Relaxed point defects in SbSeS5 (P1)

Each is one defect in a periodic cell, named by the atoms that it adds and removes. Nearby atoms may have rearranged, and its site needn't be the most stable one. Unless it was free, the lattice is the bulk crystal's, which may come from another functional.

One interstitial Al atom (AlS40Sb8Se8, atomic moments summing to 0.5 μB), loosely relaxed in r2SCAN+rVV10:
57
Lattice="-5.9719 -4.9093 7.9543 6.6783 -4.7592 8.9754 -3.5083 9.1257 9.6274" pbc="T T T"
S -1.479 1.215 3.331
S 2.687 -1.712 4.545
Se -0.503 -1.428 5.206
S -2.656 -1.243 5.747
S 1.009 1.002 7.494
S -2.543 2.151 7.912
S 0.139 -2.95 8.367
S -1.7 -2.341 8.997
Sb -4.629 1.313 8.98
S 4.802 -2.255 9.36
Sb 2.044 1.648 9.655
Sb -3.429 8.511 9.913
Sb -2.343 3.013 10.153
S -0.659 1.177 10.509
S -1.448 -1.905 11.004
Sb -3.341 -4.516 11.149
S 4.907 -1.73 11.356
Sb 3.008 -4.384 11.545
S -1.088 -3.774 11.816
S -0.003 5.05 11.907
S -5.934 3.165 12.154
Al -0.463 1.629 12.656
S -5.175 -1.441 12.946
S 0.775 3.445 12.945
S 3.065 -6.435 12.975
S 0.735 -1.526 13.458
Se -0.108 -6.386 13.626
S 4.121 0.586 13.635
S -2.281 0.849 13.672
S -3.936 5.708 13.858
Se -3.757 -2.747 14.025
Se -5.467 0.497 13.993
S -2.267 -6.283 14.225
Se 2.245 -2.864 14.335
S -7.623 0.575 14.443
Se 0.87 0.472 14.513
Se -2.587 4.312 14.872
S -1.152 0.873 15.42
S 1.215 -4.231 15.667
S -3.797 2.973 16.143
S 2.48 3.073 16.614
S -1.622 -2.75 16.724
S 0.705 -7.824 16.841
S -7.029 4.015 17.167
S -3.961 -0.775 17.377
S 1.639 -0.974 17.516
S -0.761 4.221 17.672
S -5.872 -0.208 17.801
S -0.863 -3.657 18.401
S -0.056 -0.204 18.351
Sb -3.106 3.723 18.41
S -6.206 3.134 18.835
S 0.171 3.272 19.245
S 0.458 0.293 20.306
Sb -1.556 -2.151 20.358
S -3.453 0.828 22.2
Se -2.172 -0.627 23.29

One interstitial Al atom (AlS40Sb8Se8, charge +2, atomic moments summing to 0.6 μB), loosely relaxed in r2SCAN+rVV10:
57
Lattice="-5.9719 -4.9093 7.9543 6.6783 -4.7592 8.9754 -3.5083 9.1257 9.6274" pbc="T T T"
Sb 0.245 -0.394 0.828
S -1.553 1.416 3.477
S 2.624 -1.695 4.421
Se -0.57 -1.531 5.182
S -2.671 -1.294 5.878
S 0.884 1 7.189
S 0.182 -3.223 8.186
S -2.512 1.956 8.201
Sb -4.835 1.45 8.984
S -1.477 -2.44 9.059
S 4.74 -2.229 9.401
Sb 1.545 1.961 9.415
S -0.649 4.815 9.557
S -1.598 1.069 9.823
S -0.962 -1.994 11.003
Sb -3.101 -4.449 11.175
S 4.885 -1.606 11.358
S -0.367 5.181 11.568
Sb -2.281 2.54 11.747
S -0.775 -3.878 11.845
Sb 2.86 -4.153 11.886
S -4.742 -1.69 12.338
S -6.42 3.443 12.254
S -0.026 3.319 12.377
Se -4.58 0.367 13.096
S 2.888 -6.291 13.165
S -2.393 0.614 13.268
S 1.25 -1.148 13.407
Se -0.327 -6.827 13.718
Se -3.632 -2.957 13.811
S -4.041 5.586 13.888
S -2.436 -6.427 14.197
Se 1.713 0.773 14.329
Se 2.401 -2.746 14.496
S -7.216 0.905 14.468
Se -2.564 4.244 14.858
S -0.195 1.49 15.237
S 0.997 -3.917 15.707
S -3.574 2.701 16.07
S -2.04 -2.425 16.787
S -4.75 -0.551 16.812
S 0.647 -7.782 16.88
Al 0.579 2.152 17.176
S -6.995 4.226 17.237
S 2.844 2.496 17.354
S 1.9 -0.79 17.819
S -0.404 4.058 17.818
S -1.17 -3.474 18.325
S 0.105 0.107 18.353
Sb -3.334 3.478 18.409
S -5.966 3.22 18.714
S 0.502 3.53 19.623
Sb -1.885 -2.282 20.412
S 0.125 0.551 20.429
S -1.227 -4.391 21.681
S -3.95 0.167 22.643
Se -2.421 -1.102 23.526

One interstitial Al atom (AlS40Sb8Se8, charge -2, atomic moments summing to 0.5 μB), loosely relaxed in r2SCAN+rVV10:
57
Lattice="-5.9719 -4.9093 7.9543 6.6783 -4.7592 8.9754 -3.5083 9.1257 9.6274" pbc="T T T"
S -1.088 1.014 3.26
S 2.668 -1.635 4.739
Se -0.593 -1.384 5.349
S -2.773 -1.351 5.79
S 1.006 0.862 7.533
S -2.467 2.374 7.776
S 0.453 -2.666 8.609
Sb -4.617 1.522 8.624
S -1.513 -2.22 8.974
S 4.817 -2.288 9.501
Sb 1.919 1.476 9.771
Sb -3.532 8.342 9.956
Sb -2.34 2.996 10.151
S -0.693 1.196 10.483
S -1.557 -1.84 11.006
Sb -3.429 -4.483 11.264
S 5.304 -1.844 11.47
Sb 3.221 -4.33 11.61
S -1.174 -3.689 11.84
S -5.948 3.138 12.121
S 0.05 4.778 12.136
S 1.431 -1.76 12.476
Al -0.597 1.397 12.788
S 3.099 -6.45 12.924
S 0.91 3.109 12.93
S -5.2 -1.449 13.094
S -2.763 1.583 13.257
Se -0.04 -6.406 13.623
Se 0.14 -0.496 13.929
S 4.065 0.604 13.884
S -3.855 5.802 13.929
Se 2.69 -2.726 13.997
Se -5.394 0.566 13.994
Se -3.771 -2.784 14.148
S -2.159 -6.161 14.327
S -7.547 0.738 14.592
S -1.596 1.445 15.003
Se -2.561 4.429 15.046
S 1.24 -3.843 15.231
S -3.981 3.409 16.388
S 2.483 2.887 16.625
S 0.555 -8 16.719
S -1.697 -2.942 16.814
S -7.105 3.863 17.322
S 1.579 -0.759 17.372
S -4.021 -0.94 17.459
S -0.665 4.245 17.731
S -5.849 -0.251 17.974
S -0.143 -0.187 18.293
S -0.889 -3.76 18.515
Sb -2.994 4 18.564
S -6.328 3.039 19.047
S 0.233 3.203 19.264
S 0.376 0.248 20.252
Sb -1.592 -2.245 20.44
S -3.527 0.727 22.315
Se -2.196 -0.705 23.386

One interstitial Al atom (AlS40Sb8Se8, charge -3), relaxed in r2SCAN+rVV10:
57
Lattice="-5.9719 -4.9093 7.9543 6.6783 -4.7592 8.9754 -3.5083 9.1257 9.6274" pbc="T T T"
S 2.834 -1.822 5.245
Se -0.655 -1.582 5.348
S -2.861 -1.754 5.726
S 1.374 0.656 7.529
S 0.339 -2.995 8.513
S -1.628 -2.466 8.602
S -2.967 4.013 9.012
Sb 2.145 1.626 9.774
S 4.521 -2.197 9.908
S -0.466 1.78 9.884
Sb -3.878 8.371 10.456
S -2.104 -2.171 10.621
S -3.217 0.71 11
S 1.114 -1.157 11.116
Sb -2.363 3.013 11.144
Al -0.991 0.031 11.206
Sb -3.614 -4.925 11.544
S -1.338 -3.824 11.581
S -5.214 3.362 11.788
S 4.581 -1.805 11.941
Sb 2.201 -4.336 12.112
S 1.893 3.125 12.5
S 4.477 -3.677 12.766
S 2.937 -6.653 12.878
S -5.166 -1.727 13.011
Se 1.43 -0.129 13.066
S -0.747 0.305 13.414
Se -5.081 0.431 13.468
S -3.809 5.687 13.827
Se 0.082 -6.409 14.027
Se -3.589 -2.938 14.071
Se 1.056 -3.465 14.337
S 4.218 0.888 14.377
S -2.012 -5.982 14.731
S -6.883 0.896 14.69
Se -2.582 4.188 14.874
S 2.797 -2.647 15.454
S -3.92 2.99 16.139
S -3.665 -0.886 16.847
S 0.523 -0.083 16.855
S 2.551 2.806 17.082
S -1.153 -3.256 17.233
S 0.359 -7.928 17.405
Sb 1.713 -2.167 17.611
S -0.762 4.045 17.694
S -7.313 3.824 17.861
S -5.013 0.099 17.987
Sb -3.087 3.64 18.386
S -0.546 0.098 18.604
S -1.005 -3.827 19.198
S -6.632 2.585 19.372
S 0.09 3.464 19.48
S -4.172 0.221 19.89
S 0.794 0.443 20.15
Sb -1.503 -1.994 20.844
S -3.681 0.591 22.924
Se -2.189 -0.65 23.961
